Relaxed structures from a DFT study of these cases:
- (2,4-dimethylpentadienyl)(ethylcyclopentadienyl)ruthenium adsorbed on amorphous TiO2 with 4.1 OH per nm²
- the reaction O-H* + Ru(EtCp)(dmpd) → O-Ru(EtCp)* + Hdmpd (Ru(EtCp)(dmpd) = (2,4-dimethylpentadienyl)(ethylcyclopentadienyl)ruthenium) on amorphous TiO2 with 4.1 OH per nm²
- the reaction O-H* + Ru(EtCp)(dmpd) → O-Ru(dmpd)* + EtCpH (Ru(EtCp)(dmpd) = (2,4-dimethylpentadienyl)(ethylcyclopentadienyl)ruthenium) on amorphous TiO2 with 4.1 OH per nm²

They can include metastable forms and reference structures, such as a clean host or a free molecule. Learned potentials proposed many of the starting structures, and made any amorphous part.

A slab (C14H26O75RuTi36), relaxed in r2SCAN+rVV10 with the first 47 atoms held:
152
Lattice="13 0 0 -6.5 11.2583 0 0 0 32.5" pbc="T T F"
O 7.145 3.862 6
O -3.152 5.491 6.403
O 4.19 3.112 6.476
O 3.922 0.177 6.751
Ti 8.773 4.061 6.781
O -2.293 8.465 6.923
O 9.6 2.466 7.042
Ti 5.65 3.967 7.07
Ti -2.344 6.75 7.476
Ti 3.905 1.723 7.724
O 5.365 5.664 7.66
Ti -2.189 10.043 7.885
O -0.652 6.258 7.987
Ti 9.406 1.253 8.396
O 8.118 4.448 8.43
O 4.618 8.38 8.356
O 4.009 11.092 8.418
O 5.609 2.754 8.466
O 7.615 0.843 8.588
O 2.293 1.978 8.579
O -0.467 9.516 8.633
O -3.709 9.711 8.83
Ti 5.281 6.845 9.042
O 4.681 0.531 9.054
O -3.212 6.684 9.059
O 7.301 7.459 9.077
O 1.489 4.777 9.332
O 6.505 10.214 9.358
Ti 4.756 9.804 9.48
Ti 6.247 1.338 9.596
Ti 8.244 5.801 9.605
Ti 0.102 5.889 9.558
Ti -5.104 9.102 9.731
O 9.808 2.031 9.946
O 3.756 6.204 9.909
Ti 1.299 1.832 10.098
Ti 0.307 9.35 10.187
O 2.165 9.78 10.227
O -0.526 1.768 10.281
O 6.402 5.481 10.282
O 0.693 7.411 10.531
Ti 2.87 4.807 10.566
O -1.097 5.112 10.661
O 4.293 3.589 10.766
O 5.373 8.192 10.752
O -0.17 11.157 10.923
O 1.778 0.325 10.963
O 6.779 2.568 11.075
Ti 10.989 1.42 11.198
O 8.9 5.037 11.154
O 1.802 3.089 11.33
O -1.387 8.985 11.267
O 4.384 10.722 11.27
Ti 5.808 4.261 11.446
O -4.387 8.766 11.433
Ti -2.454 4.953 11.835
Ti 2.669 10.123 11.96
O 10.7 3.055 12.143
O 1.959 5.51 12.108
O 8.767 0.714 12.165
Ti 1.504 7.296 12.301
Ti -2.831 8.578 12.333
O 4.689 5.591 12.368
Ti 5.075 7.51 12.367
O 3.121 8.13 12.363
O 0.931 9.355 12.432
O -2.449 6.765 12.524
Ti -0.754 10.425 12.618
Ti 2.143 0.082 12.726
Ti 7.453 1.838 12.681
O -2.699 10.62 12.726
O 6.805 6.985 12.969
O 11.908 1.183 13.095
Ti 1.866 3.417 13.194
O 6.346 3.898 13.317
O 6.253 0.74 13.472
O 5.449 8.962 13.501
O 2.147 1.661 13.551
O -5.602 10.345 13.613
O -2.206 4.753 13.784
O 0.484 6.901 13.848
Ti -1.455 2.996 13.87
O -1.185 9.134 13.935
O 0.264 3.669 13.966
H 0.25 5.968 13.983
Ti 7.314 8.351 14.006
O 3.487 10.486 14.045
Ti 5.432 10.81 13.967
O 8.373 2.587 14.136
O -3.779 8.177 14.063
O 3.267 4.012 14.2
Ti 4.787 4.949 14.193
Ti -2.929 6.434 14.429
O 4.368 6.673 14.682
H 7.078 0.354 15.014
O 8.533 5.591 15.009
Ti 7.493 4.141 15.061
Ti -0.41 8.302 15.323
O 10.77 2.432 15.374
O 1.373 8.846 15.416
O 7.848 0.328 15.611
H 2.396 0.678 15.604
O -1.641 6.86 15.553
Ti 2.689 10.028 15.646
O 5.873 4.631 15.691
O 6.759 8.017 15.68
O 5.808 11.157 15.67
Ti 9.058 1.854 15.801
Ti 5.026 7.572 16.142
H 2.096 3.287 16.226
H -4.447 10.242 16.166
H 0.084 0.014 16.284
H 1.91 5.748 16.309
H 4.191 1.918 16.449
O 3.966 8.988 16.445
C -4.148 11.248 16.442
O 8.171 3.182 16.547
H 0.32 5.031 16.634
O 9.841 0.335 16.819
H 10.815 0.279 16.811
H 5.355 0.64 16.816
O -0.934 9.235 16.781
H -0.548 2.317 16.867
C 1.338 5.14 17.017
H -1.839 9.342 17.097
C 4.479 1.176 17.197
C 2 3.772 17.2
C 3.361 0.199 17.43
H 5.389 5.65 17.469
H 7.615 9.317 17.451
H 3.017 3.902 17.581
O 4.985 6.521 17.606
C -0.018 2.242 17.804
H 1.286 5.683 17.963
H 4.776 1.694 18.111
C 1.233 2.873 18.114
Ru 1.455 0.676 18.315
C -5.487 9.801 18.41
C -3.223 10.811 18.705
H 11.611 0.981 19.041
C -0.478 1.555 18.963
H 6.634 9.473 18.96
C -4.353 10.101 19.222
H -2.463 11.091 19.429
C 1.533 2.554 19.476
C 0.481 1.743 19.999
H 2.407 2.888 20.017
C -4.376 9.813 20.699
H -3.976 8.812 20.885
H 0.419 1.343 21
H -5.399 9.827 21.074
H -3.781 10.528 21.27

A slab (C14H26O75RuTi36), relaxed in r2SCAN+rVV10 with the first 47 atoms held:
152
Lattice="13 0 0 -6.5 11.2583 0 0 0 32.5" pbc="T T F"
O 7.145 3.862 6
O -3.152 5.491 6.403
O 4.19 3.112 6.476
O 3.922 0.177 6.751
Ti 8.773 4.061 6.781
O -2.293 8.465 6.923
O 9.6 2.466 7.042
Ti 5.65 3.967 7.07
Ti -2.344 6.75 7.476
Ti 3.905 1.723 7.724
O 5.365 5.664 7.66
Ti -2.189 10.043 7.885
O -0.652 6.258 7.987
Ti 9.406 1.253 8.396
O 8.118 4.448 8.43
O 4.618 8.38 8.356
O 4.009 11.092 8.418
O 5.609 2.754 8.466
O 7.615 0.843 8.588
O 2.293 1.978 8.579
O -0.467 9.516 8.633
O -3.709 9.711 8.83
Ti 5.281 6.845 9.042
O 4.681 0.531 9.054
O -3.212 6.684 9.059
O 7.301 7.459 9.077
O 1.489 4.777 9.332
O 6.505 10.214 9.358
Ti 4.756 9.804 9.48
Ti 6.247 1.338 9.596
Ti 8.244 5.801 9.605
Ti 0.102 5.889 9.558
Ti -5.104 9.102 9.731
O 9.808 2.031 9.946
O 3.756 6.204 9.909
Ti 1.299 1.832 10.098
Ti 0.307 9.35 10.187
O 2.165 9.78 10.227
O -0.526 1.768 10.281
O 6.402 5.481 10.282
O 0.693 7.411 10.531
Ti 2.87 4.807 10.566
O -1.097 5.112 10.661
O 4.293 3.589 10.766
O 5.373 8.192 10.752
O -0.17 11.157 10.923
O 1.778 0.325 10.963
O 6.789 2.58 11.064
Ti 10.988 1.424 11.197
O 8.909 5.049 11.158
O 1.798 3.096 11.325
O -1.364 8.968 11.313
O 4.395 10.725 11.273
Ti 5.807 4.259 11.446
O -4.415 8.723 11.43
Ti -2.446 4.952 11.843
Ti 2.667 10.128 11.961
O 1.958 5.508 12.111
O 8.783 0.721 12.159
O 10.707 3.058 12.152
Ti 1.51 7.303 12.302
Ti -2.861 8.566 12.307
O 4.686 5.589 12.369
Ti 5.076 7.5 12.36
O 3.134 8.124 12.357
O 0.945 9.351 12.433
O -2.425 6.766 12.539
Ti -0.746 10.409 12.648
Ti 2.163 0.097 12.73
Ti 7.466 1.851 12.666
O -2.701 10.566 12.724
O 6.81 6.982 12.993
O 11.916 1.184 13.091
Ti 1.874 3.439 13.2
O 6.336 3.899 13.32
O 6.26 0.765 13.446
O 5.484 8.983 13.448
O 2.195 1.684 13.515
O -5.572 10.36 13.629
O -2.189 4.754 13.799
Ti -1.454 3 13.889
O 0.492 6.938 13.853
Ti 5.415 10.8 13.904
O 0.269 3.647 13.976
H 0.214 6.015 13.97
Ti 7.337 8.365 13.995
O 3.493 10.456 14.003
O 8.39 2.612 14.117
O -3.748 8.2 14.055
O -1.068 9.285 14.097
O 3.246 4.051 14.239
Ti 4.783 4.958 14.198
Ti -2.895 6.445 14.442
O 4.386 6.703 14.661
H 7.151 0.339 14.875
Ti 7.501 4.163 15.049
O 8.556 5.606 15.017
O 10.777 2.403 15.385
Ti -0.343 8.321 15.427
O 1.489 8.797 15.449
H -2.909 10.475 15.385
O 7.89 0.306 15.515
O -1.611 6.876 15.551
Ti 2.742 10.018 15.643
O 5.894 4.696 15.683
O 6.762 8.107 15.683
O 5.743 11.119 15.659
Ti 9.051 1.856 15.788
C 3.55 0.135 15.956
H 1.364 0.585 16.055
Ti 5.052 7.547 16.146
H 6.076 10.375 16.185
C 2.374 0.843 16.334
H 5.709 0.522 16.415
O 4.069 9.011 16.449
C 4.676 0.819 16.499
O 8.146 3.178 16.529
H 1.839 3.851 16.817
O 9.782 0.345 16.858
H 10.748 0.354 16.948
O -0.789 9.155 16.913
H -0.041 2.191 17.038
C 2.758 1.979 17.11
C 4.183 1.95 17.224
H -1.49 9.676 17.381
H 5.398 5.648 17.52
C 1.865 3.076 17.596
O 5.028 6.535 17.638
H 4.789 2.679 17.742
H -3.798 8.628 17.667
H 7.038 9.399 17.762
C 0.441 2.637 17.91
Ru 3.427 0.101 18.148
H -0.168 3.487 18.224
H 2.321 3.548 18.471
C -3.446 9.239 18.497
H 0.436 1.896 18.712
C 7.098 9.844 18.758
H 6.539 10.782 18.778
H -2.665 8.761 19.073
C -4.456 10.025 19.132
H 6.612 9.143 19.443
C -1.651 10.969 19.737
H 5.754 0.313 19.768
H -1.465 9.913 19.877
C -4.12 11.073 20.042
C 3.687 0.342 20.276
H 1.551 0.417 20.404
H 4.636 2.242 20.578
H 2.884 2.27 20.85
C 3.791 1.674 20.968
H 3.965 1.527 22.038

A slab (C14H26O75RuTi36), relaxed in r2SCAN+rVV10 with the first 47 atoms held:
152
Lattice="13 0 0 -6.5 11.2583 0 0 0 32.5" pbc="T T F"
O 7.145 3.862 6
O -3.152 5.491 6.403
O 4.19 3.112 6.476
O 3.922 0.177 6.751
Ti 8.773 4.061 6.781
O -2.293 8.465 6.923
O 9.6 2.466 7.042
Ti 5.65 3.967 7.07
Ti -2.344 6.75 7.476
Ti 3.905 1.723 7.724
O 5.365 5.664 7.66
Ti -2.189 10.043 7.885
O -0.652 6.258 7.987
Ti 9.406 1.253 8.396
O 8.118 4.448 8.43
O 4.618 8.38 8.356
O 4.009 11.092 8.418
O 5.609 2.754 8.466
O 7.615 0.843 8.588
O 2.293 1.978 8.579
O -0.467 9.516 8.633
O -3.709 9.711 8.83
Ti 5.281 6.845 9.042
O 4.681 0.531 9.054
O -3.212 6.684 9.059
O 7.301 7.459 9.077
O 1.489 4.777 9.332
O 6.505 10.214 9.358
Ti 4.756 9.804 9.48
Ti 6.247 1.338 9.596
Ti 8.244 5.801 9.605
Ti 0.102 5.889 9.558
Ti -5.104 9.102 9.731
O 9.808 2.031 9.946
O 3.756 6.204 9.909
Ti 1.299 1.832 10.098
Ti 0.307 9.35 10.187
O 2.165 9.78 10.227
O -0.526 1.768 10.281
O 6.402 5.481 10.282
O 0.693 7.411 10.531
Ti 2.87 4.807 10.566
O -1.097 5.112 10.661
O 4.293 3.589 10.766
O 5.373 8.192 10.752
O -0.17 11.157 10.923
O 1.778 0.325 10.963
O 6.781 2.567 11.074
Ti 10.989 1.421 11.198
O 8.9 5.037 11.154
O 1.8 3.091 11.33
O -1.388 8.985 11.271
O 4.385 10.723 11.269
Ti 5.81 4.258 11.443
O -4.388 8.777 11.437
Ti -2.454 4.955 11.836
Ti 2.669 10.123 11.957
O 10.702 3.055 12.145
O 1.962 5.514 12.106
O 8.77 0.714 12.168
Ti 1.506 7.296 12.3
Ti -2.832 8.582 12.336
O 4.691 5.591 12.364
Ti 5.076 7.512 12.367
O 3.123 8.136 12.365
O 0.931 9.358 12.429
O -2.453 6.768 12.526
Ti -0.752 10.428 12.621
Ti 2.137 0.07 12.728
Ti 7.454 1.839 12.682
O -2.698 10.623 12.732
O 6.803 6.981 12.968
O 11.919 1.181 13.092
Ti 1.861 3.403 13.195
O 6.348 3.894 13.314
O 6.254 0.743 13.473
O 2.115 1.647 13.546
O 5.458 8.965 13.498
O -5.588 10.337 13.651
O -2.199 4.757 13.783
O 0.479 6.899 13.841
Ti -1.452 3.002 13.871
O -1.183 9.139 13.942
O 0.265 3.677 13.973
H 0.24 5.966 13.971
Ti 7.308 8.335 14.022
O 3.506 10.5 14.048
Ti 5.443 10.815 13.967
O 8.379 2.59 14.134
O -3.781 8.179 14.07
O 3.279 3.984 14.184
Ti 4.785 4.946 14.183
Ti -2.924 6.439 14.433
O 4.34 6.664 14.671
O 8.539 5.589 15.009
H 7.066 0.347 15.051
Ti 7.494 4.144 15.058
Ti -0.396 8.305 15.321
O 10.776 2.441 15.376
O 1.397 8.841 15.376
O 7.853 0.327 15.623
O -1.637 6.868 15.553
Ti 2.698 10.029 15.64
H 3.342 1.601 15.684
O 5.873 4.645 15.683
O 6.734 7.967 15.68
H -3.54 11.09 15.735
O 5.829 11.187 15.677
Ti 9.064 1.858 15.798
Ti 5.002 7.546 16.14
H 0.169 0.043 16.186
C 3.176 0.727 16.307
H 2.489 3.742 16.363
O 3.973 8.986 16.441
O 8.166 3.181 16.544
H 1.876 6.123 16.519
H 0.403 5.136 16.559
H -4.538 9.794 16.56
H -0.19 2.463 16.653
O 9.865 0.342 16.8
H 10.84 0.301 16.756
O -0.867 9.244 16.783
C 1.318 5.385 17.103
H -1.732 9.485 17.134
H 4.855 2.604 17.168
C 2.171 4.133 17.331
H 6.002 1.286 17.379
C 3.963 0.678 17.494
H 5.37 5.641 17.486
C -4.898 10.057 17.547
C 0.296 2.335 17.607
O 4.947 6.503 17.613
C 5.048 1.69 17.732
H 7.167 9.56 17.79
H 3.079 4.404 17.876
H 1.03 5.846 18.05
Ru 1.884 0.898 18.05
C 1.441 3.065 18.08
C -2.829 11.013 18.546
H 12.006 0.809 18.631
C -3.988 10.183 18.642
C -0.152 1.484 18.665
H 5.161 1.942 18.788
C 1.681 2.645 19.423
H -2.241 11.122 19.453
C 0.702 1.676 19.785
H -3.888 8.514 19.976
C -4.289 9.532 19.964
H 2.478 3.01 20.055
H -5.367 9.456 20.113
H 0.627 1.166 20.733
H -3.854 10.08 20.801

A slab (C14H26O75RuTi36), relaxed in r2SCAN+rVV10 with the first 47 atoms held:
152
Lattice="13 0 0 -6.5 11.2583 0 0 0 32.5" pbc="T T F"
O 7.145 3.862 6
O -3.152 5.491 6.403
O 4.19 3.112 6.476
O 3.922 0.177 6.751
Ti 8.773 4.061 6.781
O -2.293 8.465 6.923
O 9.6 2.466 7.042
Ti 5.65 3.967 7.07
Ti -2.344 6.75 7.476
Ti 3.905 1.723 7.724
O 5.365 5.664 7.66
Ti -2.189 10.043 7.885
O -0.652 6.258 7.987
Ti 9.406 1.253 8.396
O 8.118 4.448 8.43
O 4.618 8.38 8.356
O 4.009 11.092 8.418
O 5.609 2.754 8.466
O 7.615 0.843 8.588
O 2.293 1.978 8.579
O -0.467 9.516 8.633
O -3.709 9.711 8.83
Ti 5.281 6.845 9.042
O 4.681 0.531 9.054
O -3.212 6.684 9.059
O 7.301 7.459 9.077
O 1.489 4.777 9.332
O 6.505 10.214 9.358
Ti 4.756 9.804 9.48
Ti 6.247 1.338 9.596
Ti 8.244 5.801 9.605
Ti 0.102 5.889 9.558
Ti -5.104 9.102 9.731
O 9.808 2.031 9.946
O 3.756 6.204 9.909
Ti 1.299 1.832 10.098
Ti 0.307 9.35 10.187
O 2.165 9.78 10.227
O -0.526 1.768 10.281
O 6.402 5.481 10.282
O 0.693 7.411 10.531
Ti 2.87 4.807 10.566
O -1.097 5.112 10.661
O 4.293 3.589 10.766
O 5.373 8.192 10.752
O -0.17 11.157 10.923
O 1.778 0.325 10.963
O 6.782 2.571 11.07
Ti 10.99 1.425 11.198
O 8.9 5.042 11.155
O 1.803 3.091 11.327
O -1.384 8.984 11.288
O 4.392 10.721 11.279
Ti 5.809 4.258 11.445
O -4.395 8.754 11.433
Ti -2.454 4.953 11.837
Ti 2.665 10.122 11.959
O 10.697 3.058 12.145
O 1.962 5.508 12.109
O 8.764 0.712 12.164
Ti 1.506 7.297 12.302
Ti -2.845 8.576 12.333
O 4.69 5.585 12.373
Ti 5.08 7.499 12.363
O 3.126 8.127 12.364
O 0.933 9.354 12.429
O -2.444 6.767 12.532
Ti -0.755 10.418 12.627
Ti 2.138 0.085 12.731
Ti 7.451 1.839 12.677
O -2.707 10.608 12.736
O 6.809 6.979 12.984
O 11.914 1.194 13.075
Ti 1.862 3.426 13.195
O 6.346 3.89 13.316
O 6.239 0.754 13.465
O 2.123 1.666 13.542
O 5.458 8.954 13.486
O -5.605 10.345 13.622
O -2.215 4.749 13.787
O 0.474 6.903 13.836
Ti -1.455 3 13.878
H 0.204 5.976 13.944
Ti 5.411 10.804 13.905
O 0.259 3.687 13.959
Ti 7.315 8.35 14.018
O -1.154 9.187 13.994
O 3.501 10.485 14.021
O 8.384 2.59 14.126
O -3.774 8.184 14.066
O 3.263 4.007 14.213
Ti 4.787 4.943 14.198
Ti -2.924 6.433 14.437
O 4.385 6.668 14.689
H 7.089 0.334 14.982
O 8.532 5.589 15.023
Ti 7.499 4.135 15.056
O 10.778 2.428 15.382
Ti -0.387 8.302 15.357
O 1.436 8.808 15.367
O -1.63 6.848 15.543
O 7.869 0.306 15.567
H 4.008 1.68 15.57
Ti 2.703 10.009 15.632
H -2.893 10.258 15.575
O 5.781 11.171 15.63
O 5.871 4.606 15.692
O 6.763 8.042 15.699
Ti 9.067 1.843 15.791
H -6.333 11.113 16.027
C 3.286 1.147 16.173
Ti 5.036 7.565 16.153
C -3.404 10.985 16.189
H 1.548 3.623 16.433
O 3.99 8.987 16.449
O 8.161 3.161 16.54
O 9.833 0.328 16.813
H 10.806 0.291 16.831
O -0.843 9.198 16.801
C 2.337 1.759 17.043
C -4.468 10.715 17.115
H 3.131 3.719 17.157
H -1.407 9.879 17.246
C 2.159 3.229 17.255
H 6.335 1.174 17.427
H -4.848 9.734 17.368
H 5.396 5.642 17.5
C 1.571 0.707 17.636
O 5.004 6.519 17.624
H 5.52 3.314 17.918
Ru 3.717 0.369 18.178
C 5.853 0.702 18.277
H 0.787 0.832 18.368
H 0.473 3.25 18.628
C 1.508 3.596 18.582
H -0.105 11.099 18.645
H 1.502 4.677 18.723
C 5.349 3.091 18.974
C 5.199 1.607 19.167
H 4.482 3.652 19.324
H 2.048 3.147 19.418
H 6.229 3.445 19.52
H -2.797 9.09 19.478
H -1.136 9.805 19.467
C -2.2 9.999 19.49
C 4.281 1.137 20.152
C -2.739 11.07 20.262
H 3.747 1.905 20.706
H -4.603 10.09 20.669
C -3.969 10.864 21.104
H 1.945 0.521 21.208
H -3.685 10.525 22.105

A slab (C14H26O75RuTi36), relaxed in r2SCAN+rVV10 with the first 47 atoms held:
152
Lattice="13 0 0 -6.5 11.2583 0 0 0 32.5" pbc="T T F"
O 7.145 3.862 6
O -3.152 5.491 6.403
O 4.19 3.112 6.476
O 3.922 0.177 6.751
Ti 8.773 4.061 6.781
O -2.293 8.465 6.923
O 9.6 2.466 7.042
Ti 5.65 3.967 7.07
Ti -2.344 6.75 7.476
Ti 3.905 1.723 7.724
O 5.365 5.664 7.66
Ti -2.189 10.043 7.885
O -0.652 6.258 7.987
Ti 9.406 1.253 8.396
O 8.118 4.448 8.43
O 4.618 8.38 8.356
O 4.009 11.092 8.418
O 5.609 2.754 8.466
O 7.615 0.843 8.588
O 2.293 1.978 8.579
O -0.467 9.516 8.633
O -3.709 9.711 8.83
Ti 5.281 6.845 9.042
O 4.681 0.531 9.054
O -3.212 6.684 9.059
O 7.301 7.459 9.077
O 1.489 4.777 9.332
O 6.505 10.214 9.358
Ti 4.756 9.804 9.48
Ti 6.247 1.338 9.596
Ti 8.244 5.801 9.605
Ti 0.102 5.889 9.558
Ti -5.104 9.102 9.731
O 9.808 2.031 9.946
O 3.756 6.204 9.909
Ti 1.299 1.832 10.098
Ti 0.307 9.35 10.187
O 2.165 9.78 10.227
O -0.526 1.768 10.281
O 6.402 5.481 10.282
O 0.693 7.411 10.531
Ti 2.87 4.807 10.566
O -1.097 5.112 10.661
O 4.293 3.589 10.766
O 5.373 8.192 10.752
O -0.17 11.157 10.923
O 1.778 0.325 10.963
O 6.782 2.571 11.07
Ti 10.99 1.425 11.198
O 8.9 5.044 11.156
O 1.804 3.092 11.327
O -1.382 8.983 11.291
O 4.392 10.722 11.28
Ti 5.809 4.258 11.445
O -4.396 8.751 11.432
Ti -2.454 4.954 11.837
Ti 2.664 10.124 11.959
O 10.695 3.059 12.145
O 1.962 5.507 12.11
O 8.763 0.711 12.163
Ti 1.506 7.297 12.302
Ti -2.847 8.575 12.332
O 4.688 5.583 12.373
Ti 5.079 7.499 12.363
O 3.126 8.126 12.364
O 0.934 9.353 12.429
O -2.441 6.767 12.534
Ti -0.754 10.417 12.628
Ti 2.14 0.086 12.732
Ti 7.449 1.84 12.678
O -2.707 10.604 12.736
O 6.809 6.978 12.983
O 11.913 1.196 13.074
Ti 1.863 3.429 13.194
O 6.345 3.89 13.315
O 6.238 0.755 13.464
O 2.126 1.668 13.538
O 5.458 8.953 13.486
O -5.605 10.346 13.619
O -2.213 4.75 13.787
O 0.475 6.902 13.837
Ti -1.457 3 13.877
H 0.203 5.976 13.943
Ti 5.411 10.804 13.901
O 0.259 3.686 13.956
Ti 7.315 8.35 14.016
O -1.145 9.194 14.005
O 3.501 10.486 14.02
O 8.384 2.59 14.125
O -3.772 8.185 14.065
O 3.26 4.009 14.22
Ti 4.784 4.944 14.198
Ti -2.921 6.434 14.438
O 4.382 6.67 14.688
H 7.087 0.332 14.986
O 8.534 5.59 15.022
Ti 7.499 4.137 15.055
O 10.777 2.43 15.382
Ti -0.38 8.299 15.362
O 1.443 8.804 15.365
O -1.628 6.849 15.547
H -2.789 10.31 15.526
O 7.868 0.305 15.568
H 3.961 1.751 15.586
Ti 2.705 10.01 15.631
O 5.779 11.172 15.626
O 5.872 4.611 15.69
O 6.764 8.039 15.697
Ti 9.066 1.844 15.791
H -6.334 11.121 16.021
C -3.346 10.993 16.149
C 3.267 1.164 16.17
Ti 5.036 7.566 16.151
H 1.373 3.513 16.437
O 3.994 8.991 16.448
O 8.16 3.163 16.539
O 9.834 0.331 16.813
H 10.807 0.295 16.829
O -0.825 9.192 16.812
C 2.272 1.701 17.04
C -4.403 10.641 17.052
H 2.939 3.707 17.181
C 1.999 3.154 17.264
H -4.73 9.635 17.278
H -1.388 9.877 17.251
H 6.314 1.234 17.412
H 5.397 5.648 17.508
C 1.559 0.592 17.596
O 5.001 6.525 17.625
H 5.42 3.352 17.878
Ru 3.716 0.368 18.159
H 0.763 0.653 18.324
C 5.842 0.756 18.264
H 0.312 3.024 18.627
C 1.308 3.468 18.585
H -0.095 11.17 18.639
H 1.194 4.545 18.712
C 5.265 3.135 18.937
C 5.158 1.649 19.144
H 4.384 3.673 19.289
H 1.885 3.082 19.428
H 6.139 3.52 19.473
H -2.735 9.098 19.478
H -1.095 9.859 19.473
C -2.164 10.023 19.487
C 4.248 1.165 20.129
C -2.738 11.085 20.247
H 3.69 1.922 20.673
H -4.569 10.049 20.662
C -3.965 10.852 21.085
H 1.917 0.49 21.168
H -3.677 10.543 22.095

A slab (C14H26O75RuTi36), relaxed in r2SCAN+rVV10 with the first 47 atoms held:
152
Lattice="13 0 0 -6.5 11.2583 0 0 0 32.5" pbc="T T F"
O 7.145 3.862 6
O -3.152 5.491 6.403
O 4.19 3.112 6.476
O 3.922 0.177 6.751
Ti 8.773 4.061 6.781
O -2.293 8.465 6.923
O 9.6 2.466 7.042
Ti 5.65 3.967 7.07
Ti -2.344 6.75 7.476
Ti 3.905 1.723 7.724
O 5.365 5.664 7.66
Ti -2.189 10.043 7.885
O -0.652 6.258 7.987
Ti 9.406 1.253 8.396
O 8.118 4.448 8.43
O 4.618 8.38 8.356
O 4.009 11.092 8.418
O 5.609 2.754 8.466
O 7.615 0.843 8.588
O 2.293 1.978 8.579
O -0.467 9.516 8.633
O -3.709 9.711 8.83
Ti 5.281 6.845 9.042
O 4.681 0.531 9.054
O -3.212 6.684 9.059
O 7.301 7.459 9.077
O 1.489 4.777 9.332
O 6.505 10.214 9.358
Ti 4.756 9.804 9.48
Ti 6.247 1.338 9.596
Ti 8.244 5.801 9.605
Ti 0.102 5.889 9.558
Ti -5.104 9.102 9.731
O 9.808 2.031 9.946
O 3.756 6.204 9.909
Ti 1.299 1.832 10.098
Ti 0.307 9.35 10.187
O 2.165 9.78 10.227
O -0.526 1.768 10.281
O 6.402 5.481 10.282
O 0.693 7.411 10.531
Ti 2.87 4.807 10.566
O -1.097 5.112 10.661
O 4.293 3.589 10.766
O 5.373 8.192 10.752
O -0.17 11.157 10.923
O 1.778 0.325 10.963
O 6.788 2.579 11.066
Ti 10.989 1.424 11.197
O 8.908 5.047 11.158
O 1.798 3.096 11.324
O -1.365 8.969 11.309
O 4.394 10.724 11.273
Ti 5.807 4.259 11.446
O -4.411 8.727 11.431
Ti -2.447 4.952 11.842
Ti 2.668 10.127 11.961
O 1.958 5.507 12.112
O 8.782 0.721 12.16
O 10.707 3.058 12.151
Ti 1.509 7.302 12.302
Ti -2.857 8.568 12.31
O 4.686 5.589 12.369
Ti 5.078 7.501 12.361
O 3.133 8.125 12.358
O 0.945 9.352 12.433
O -2.428 6.765 12.539
Ti -0.746 10.411 12.645
Ti 2.162 0.098 12.73
Ti 7.466 1.851 12.667
O -2.7 10.573 12.722
O 6.811 6.984 12.992
O 11.915 1.183 13.091
Ti 1.872 3.442 13.199
O 6.336 3.899 13.32
O 6.262 0.762 13.448
O 5.483 8.985 13.446
O 2.191 1.686 13.514
O -5.571 10.361 13.632
O -2.195 4.752 13.798
Ti -1.455 3 13.888
O 0.49 6.934 13.851
Ti 5.414 10.801 13.909
O 0.267 3.652 13.973
H 0.214 6.011 13.969
Ti 7.338 8.367 13.994
O 3.493 10.461 14.006
O 8.39 2.611 14.118
O -3.749 8.199 14.057
O -1.082 9.269 14.082
O 3.245 4.051 14.239
Ti 4.783 4.957 14.198
Ti -2.9 6.443 14.441
O 4.389 6.703 14.661
H 7.147 0.342 14.88
O 8.552 5.606 15.018
Ti 7.5 4.161 15.051
O 10.777 2.402 15.385
Ti -0.352 8.319 15.419
O 1.478 8.801 15.441
H -2.916 10.501 15.384
O 7.887 0.308 15.519
O -1.613 6.871 15.55
Ti 2.736 10.018 15.642
O 5.891 4.69 15.685
O 6.762 8.114 15.682
O 5.751 11.124 15.661
Ti 9.053 1.855 15.788
C 3.553 0.159 15.957
H 1.374 0.643 16.044
Ti 5.052 7.553 16.145
H 6.123 10.398 16.186
C 2.386 0.884 16.331
H 5.715 0.514 16.428
O 4.058 9.009 16.449
C 4.687 0.825 16.509
O 8.147 3.177 16.531
H 1.893 3.897 16.829
O 9.786 0.344 16.854
H 10.753 0.347 16.936
O -0.803 9.158 16.902
H -0.014 2.266 17.027
C 2.782 2.01 17.115
C 4.205 1.959 17.238
H -1.503 9.677 17.372
H 5.401 5.649 17.507
C 1.902 3.117 17.603
O 5.033 6.536 17.633
H -3.809 8.646 17.664
H 4.82 2.677 17.761
H 7.028 9.407 17.754
C 0.47 2.697 17.906
Ru 3.422 0.119 18.15
H -0.128 3.552 18.224
H 2.36 3.576 18.484
C -3.461 9.257 18.495
H 0.451 1.947 18.701
C 7.083 9.87 18.741
H 6.532 10.814 18.74
H -2.685 8.777 19.076
C -4.471 10.046 19.123
H 6.586 9.186 19.435
C -1.669 10.98 19.747
H 5.738 0.321 19.783
H -1.487 9.924 19.887
C -4.138 11.093 20.036
C 3.669 0.357 20.279
H 1.532 0.439 20.393
H 4.62 2.254 20.588
H 2.868 2.287 20.851
C 3.772 1.688 20.973
H 3.939 1.54 22.044
